Relaxed structures from a DFT study of these cases:
- a single Co adatom on Si(111), with one CH3 on each top Si atom
- a 2-atom Co cluster on Si(111), with one CH3 on each top Si atom
- a 3-atom Co cluster on Si(111), with one CH3 on each top Si atom
- a 4-atom Co cluster on Si(111), with one CH3 on each top Si atom
- a 5-atom Co cluster on Si(111), with one CH3 on each top Si atom
- a 6-atom Co cluster on Si(111), with one CH3 on each top Si atom

They can include metastable forms and reference structures, such as a clean host or a free molecule. Learned potentials proposed many of the starting structures, and made any amorphous part.

A slab (C9Co6H36Si54, net moment 14 μB), relaxed in r2SCAN+rVV10 with the first 27 atoms held:
105
Lattice="11.531 0 0 -5.7655 9.9861 0 0 0 29.4" pbc="T T F"
H 1.919 1.111 2
H 5.762 1.111 2
H 9.606 1.111 2
H -0.003 4.44 2
H 3.841 4.44 2
H 7.684 4.44 2
H -1.925 7.769 2
H 1.919 7.769 2
H 5.762 7.769 2
Si 1.919 1.111 3.496
Si 5.762 1.111 3.496
Si 9.606 1.111 3.496
Si -0.003 4.44 3.496
Si 3.841 4.44 3.496
Si 7.684 4.44 3.496
Si -1.925 7.769 3.496
Si 1.919 7.769 3.496
Si 5.762 7.769 3.496
Si 3.841 0.002 4.28
Si 7.684 0.002 4.28
Si 11.528 0.002 4.28
Si 1.919 3.33 4.28
Si 5.762 3.33 4.28
Si 9.606 3.33 4.28
Si -0.003 6.659 4.28
Si 3.841 6.659 4.28
Si 7.684 6.659 4.28
Si 3.841 0.001 6.628
Si 7.683 0.001 6.628
Si 11.529 0.001 6.628
Si 1.921 3.33 6.627
Si 5.762 3.33 6.628
Si 9.607 3.33 6.629
Si -3.845 6.66 6.628
Si -0.001 6.659 6.627
Si 3.838 6.658 6.624
Si -0.001 2.22 7.41
Si 3.841 2.22 7.414
Si 7.684 2.221 7.414
Si -1.922 5.55 7.409
Si 1.92 5.548 7.414
Si 5.76 5.551 7.405
Si -3.846 8.878 7.414
Si -0.004 8.876 7.413
Si 3.84 8.876 7.406
Si 0.006 2.224 9.758
Si 3.841 2.22 9.763
Si 7.678 2.219 9.765
Si 1.921 5.548 9.763
Si -1.916 5.554 9.757
Si 5.752 5.556 9.751
Si -3.844 8.878 9.764
Si -0.003 8.877 9.762
Si 3.839 8.868 9.754
Si 9.611 1.105 10.52
Si 7.681 4.452 10.515
Si 1.921 1.11 10.559
Si 5.757 1.106 10.558
Si 0 4.439 10.556
Si 3.842 4.437 10.557
Si -1.924 7.769 10.559
Si 1.917 7.767 10.557
Si 5.764 7.771 10.553
C 9.624 1.069 12.441
C 7.669 4.485 12.434
C 1.922 1.11 12.464
C 5.75 1.089 12.461
C 0.018 4.432 12.458
C 3.858 4.438 12.462
C -1.93 7.758 12.464
C 1.913 7.761 12.462
C 5.753 7.775 12.459
H 10.225 0.232 12.802
H 4.734 0.99 12.847
H 8.591 0.962 12.803
H 10.052 2.014 12.814
H 0.648 3.626 12.839
H 8.324 3.668 12.791
H 6.652 4.329 12.805
H 8.052 5.441 12.798
H 0.901 7.63 12.848
H 4.738 7.672 12.847
H 2.515 0.281 12.855
H 6.336 0.254 12.85
H 0.91 1.012 12.862
H 2.344 2.037 12.857
H 6.179 2.001 12.883
H 4.47 3.621 12.851
H -0.98 4.285 12.882
H 2.85 4.317 12.863
H 0.407 5.372 12.852
H 4.26 5.374 12.852
H -1.349 6.921 12.857
H 2.527 6.948 12.853
H 6.347 6.952 12.861
H -2.946 7.67 12.852
H -1.501 8.678 12.864
H 2.302 8.697 12.866
H 6.17 8.705 12.851
Co 9.2 1.77 14.801
Co 8.053 3.758 14.835
Co 7.3 1.981 16.038
Co -1.535 3.539 16.035
Co 9.237 1.778 17.233
Co 8.107 3.732 17.268

A slab (C9Co6H36Si54, net moment 4 μB), relaxed in r2SCAN+rVV10 with the first 27 atoms held:
105
Lattice="11.531 0 0 -5.7655 9.9861 0 0 0 29.4" pbc="T T F"
H 1.919 1.111 2
H 5.762 1.111 2
H 9.606 1.111 2
H -0.003 4.44 2
H 3.841 4.44 2
H 7.684 4.44 2
H -1.925 7.769 2
H 1.919 7.769 2
H 5.762 7.769 2
Si 1.919 1.111 3.496
Si 5.762 1.111 3.496
Si 9.606 1.111 3.496
Si -0.003 4.44 3.496
Si 3.841 4.44 3.496
Si 7.684 4.44 3.496
Si -1.925 7.769 3.496
Si 1.919 7.769 3.496
Si 5.762 7.769 3.496
Si 3.841 0.002 4.28
Si 7.684 0.002 4.28
Si 11.528 0.002 4.28
Si 1.919 3.33 4.28
Si 5.762 3.33 4.28
Si 9.606 3.33 4.28
Si -0.003 6.659 4.28
Si 3.841 6.659 4.28
Si 7.684 6.659 4.28
Si 7.649 0.011 6.592
Si -1.905 3.312 6.646
Si 5.788 3.284 6.64
Si -3.787 6.651 6.627
Si -0.029 6.677 6.598
Si 3.827 6.675 6.578
Si 3.839 0.016 6.662
Si 11.52 0.001 6.669
Si 1.927 3.304 6.663
Si 5.774 5.546 7.25
Si 1.893 5.563 7.31
Si -3.846 8.861 7.426
Si -0.006 8.871 7.435
Si 3.783 8.884 7.364
Si 0.006 2.217 7.497
Si 3.86 2.236 7.504
Si 7.72 2.203 7.472
Si -1.884 5.515 7.469
Si 5.743 5.743 9.531
Si 1.983 6.234 9.526
Si 3.027 8.546 9.547
Si 0.516 8.714 9.746
Si 7.762 2.175 9.849
Si -1.813 5.471 9.844
Si -3.77 8.826 9.772
Si 0.044 2.158 9.872
Si 3.948 2.196 9.885
Si 9.662 0.938 10.64
Si 5.883 0.962 10.573
Si 1.993 1.052 10.601
Si 7.691 4.453 10.581
Co 3.94 6.579 10.565
Si -1.858 7.691 10.616
Co 0.214 6.723 10.777
Si 5.855 7.824 10.921
Si -0.029 4.296 11.002
Si 4.097 4.318 11.057
Co 2.029 5.215 11.507
Co 3.907 8.813 11.513
Co 5.964 5.547 11.655
Si 2.064 7.478 12.024
C 1.837 0.851 12.489
C 5.872 0.997 12.475
C 7.584 4.497 12.543
C -2.062 7.668 12.515
C 9.644 0.776 12.565
H 1.147 0.027 12.698
H -1.629 3.367 12.75
H 5.814 2.027 12.837
C -0.689 3.914 12.762
C 3.294 3.912 12.816
H -3.081 7.349 12.757
H 5.015 0.455 12.878
H 6.774 0.535 12.879
H 7.58 3.466 12.898
H 8.449 5.018 12.947
Co 4.661 7.038 12.909
H -1.91 8.661 12.936
H 2.791 0.614 12.962
H 10.567 1.16 12.993
H 8.79 1.278 13.021
H 1.443 1.751 12.962
H 3.337 2.833 12.95
H 2.219 4.151 13.039
H -1.363 6.989 13.011
H 3.793 9.703 13.012
H 6.713 4.968 13.127
H 0.04 3.307 13.304
H -0.83 4.835 13.332
H 3.879 4.413 13.586
C 1.32 7.716 13.781
H 0.458 8.384 13.751
H 0.992 6.76 14.199
H 2.07 8.141 14.451
C 4.704 6.885 14.861
H 3.924 6.22 15.247
H 5.673 6.536 15.231
H 4.533 7.888 15.27

A slab (C9Co6H36Si54, net moment 14 μB), relaxed in PBEsol with the first 27 atoms held:
105
Lattice="11.531 0 0 -5.7655 9.9861 0 0 0 29.4" pbc="T T F"
H 1.919 1.111 2
H 5.762 1.111 2
H 9.606 1.111 2
H -0.003 4.44 2
H 3.841 4.44 2
H 7.684 4.44 2
H -1.925 7.769 2
H 1.919 7.769 2
H 5.762 7.769 2
Si 1.919 1.111 3.496
Si 5.762 1.111 3.496
Si 9.606 1.111 3.496
Si -0.003 4.44 3.496
Si 3.841 4.44 3.496
Si 7.684 4.44 3.496
Si -1.925 7.769 3.496
Si 1.919 7.769 3.496
Si 5.762 7.769 3.496
Si 3.841 0.002 4.28
Si 7.684 0.002 4.28
Si 11.528 0.002 4.28
Si 1.919 3.33 4.28
Si 5.762 3.33 4.28
Si 9.606 3.33 4.28
Si -0.003 6.659 4.28
Si 3.841 6.659 4.28
Si 7.684 6.659 4.28
Si 3.841 0.002 6.625
Si 7.682 0.004 6.627
Si 11.528 0.001 6.625
Si 1.92 3.329 6.625
Si 5.763 3.329 6.627
Si 9.606 3.329 6.628
Si -3.844 6.66 6.625
Si 0 6.658 6.623
Si 3.838 6.659 6.62
Si -0.002 2.22 7.406
Si 3.841 2.22 7.407
Si 7.685 2.222 7.42
Si -1.921 5.55 7.405
Si 1.92 5.548 7.406
Si 5.76 5.553 7.395
Si -3.846 8.879 7.406
Si -0.004 8.876 7.405
Si 3.838 8.877 7.399
Si 5.742 5.561 9.738
Si 3.834 8.866 9.744
Si 0.005 2.224 9.754
Si 3.839 2.221 9.754
Si 7.676 2.223 9.775
Si 1.916 5.548 9.752
Si -1.917 5.558 9.752
Si -3.846 8.88 9.753
Si -0.004 8.879 9.751
Si 1.921 1.11 10.549
Si 9.613 1.099 10.517
Si 3.838 4.438 10.545
Si 7.673 4.467 10.504
Si -1.925 7.774 10.547
Si 1.912 7.766 10.546
Si 5.762 7.774 10.541
Si 5.753 1.106 10.553
Si -0.003 4.44 10.55
C 9.652 1.037 12.442
C 3.872 4.442 12.448
C 7.678 4.52 12.425
C 1.911 7.752 12.449
C 5.755 7.779 12.445
C 1.935 1.108 12.453
C 5.736 1.063 12.455
C 0.057 4.436 12.45
C -1.929 7.766 12.452
H 8.396 3.714 12.743
H 6.329 0.213 12.831
H 10.269 0.192 12.786
H 2.565 0.29 12.838
H 8.602 0.916 12.806
H 4.708 0.952 12.833
H 10.088 2.001 12.807
H 2.337 2.055 12.845
H 4.526 3.643 12.835
H 0.762 3.668 12.806
H 6.662 4.312 12.812
H 0.402 5.411 12.831
H 4.246 5.402 12.836
H 8.036 5.502 12.778
H -1.321 6.938 12.848
H 2.563 6.953 12.836
H 6.381 6.969 12.849
H 0.895 7.574 12.836
H 4.735 7.644 12.84
H -2.951 7.654 12.845
H -1.519 8.708 12.849
H 6.149 8.73 12.837
H 0.923 0.976 12.867
H 6.167 1.975 12.906
H -0.92 4.219 12.922
H 2.865 4.281 12.863
H 2.264 8.708 12.866
Co 9.163 1.797 14.6
Co 8.04 3.757 14.633
Co 7.226 1.976 15.746
Co -1.578 3.536 15.804
Co 9.136 1.76 16.87
Co 8.025 3.702 16.905

A slab (C9Co6H36Si54, net moment 14 μB), relaxed in rev-vdW-DF2 with the first 27 atoms held:
105
Lattice="11.531 0 0 -5.7655 9.9861 0 0 0 29.4" pbc="T T F"
H 1.919 1.111 2
H 5.762 1.111 2
H 9.606 1.111 2
H -0.003 4.44 2
H 3.841 4.44 2
H 7.684 4.44 2
H -1.925 7.769 2
H 1.919 7.769 2
H 5.762 7.769 2
Si 1.919 1.111 3.496
Si 5.762 1.111 3.496
Si 9.606 1.111 3.496
Si -0.003 4.44 3.496
Si 3.841 4.44 3.496
Si 7.684 4.44 3.496
Si -1.925 7.769 3.496
Si 1.919 7.769 3.496
Si 5.762 7.769 3.496
Si 3.841 0.002 4.28
Si 7.684 0.002 4.28
Si 11.528 0.002 4.28
Si 1.919 3.33 4.28
Si 5.762 3.33 4.28
Si 9.606 3.33 4.28
Si -0.003 6.659 4.28
Si 3.841 6.659 4.28
Si 7.684 6.659 4.28
Si 3.841 0.002 6.637
Si 7.683 0.002 6.637
Si 11.529 0.001 6.636
Si 1.92 3.33 6.636
Si 5.762 3.33 6.637
Si 9.607 3.33 6.638
Si -3.846 6.66 6.636
Si -0.001 6.659 6.635
Si 3.838 6.658 6.632
Si -0.001 2.22 7.426
Si 3.841 2.22 7.431
Si 7.685 2.221 7.434
Si 1.919 5.549 7.43
Si -1.923 5.551 7.426
Si 5.76 5.552 7.42
Si -3.846 8.879 7.431
Si -0.004 8.877 7.43
Si 3.839 8.876 7.422
Si 0.006 2.224 9.783
Si 3.84 2.221 9.788
Si 7.678 2.221 9.795
Si 1.919 5.549 9.787
Si -1.917 5.556 9.782
Si 5.749 5.557 9.774
Si -3.845 8.879 9.789
Si -0.003 8.878 9.787
Si 3.837 8.866 9.777
Si 9.613 1.103 10.55
Si 7.678 4.457 10.546
Si 1.921 1.11 10.589
Si 5.757 1.108 10.588
Si -0.002 4.44 10.584
Si 3.84 4.439 10.587
Si -1.925 7.771 10.589
Si 1.915 7.767 10.587
Si 5.763 7.772 10.583
C 1.925 1.111 12.505
C 5.753 1.092 12.5
C 9.634 1.06 12.481
C 0.019 4.434 12.495
C 3.86 4.439 12.501
C 7.665 4.498 12.473
C -1.927 7.762 12.504
C 1.914 7.761 12.501
C 5.754 7.777 12.499
H 10.258 0.229 12.842
H 8.599 0.929 12.85
H 8.342 3.694 12.838
H 8.032 5.47 12.837
H 2.543 0.291 12.896
H 6.361 0.263 12.891
H 0.909 0.989 12.908
H 4.732 0.972 12.891
H 6.165 2.021 12.922
H 10.048 2.018 12.856
H 2.329 2.055 12.899
H 0.681 3.642 12.876
H 4.496 3.631 12.892
H -0.979 4.257 12.925
H 2.848 4.294 12.907
H 6.646 4.321 12.851
H 0.384 5.393 12.889
H 4.245 5.391 12.894
H -1.325 6.931 12.899
H 2.552 6.957 12.894
H 6.37 6.961 12.903
H 0.898 7.604 12.892
H -2.948 7.653 12.898
H 4.735 7.651 12.892
H -1.513 8.698 12.904
H 2.283 8.713 12.909
H 6.155 8.722 12.893
Co 9.2 1.782 14.887
Co 8.063 3.759 14.928
Co 7.262 1.963 16.056
Co -1.513 3.548 16.058
Co 9.213 1.758 17.17
Co 8.086 3.717 17.212
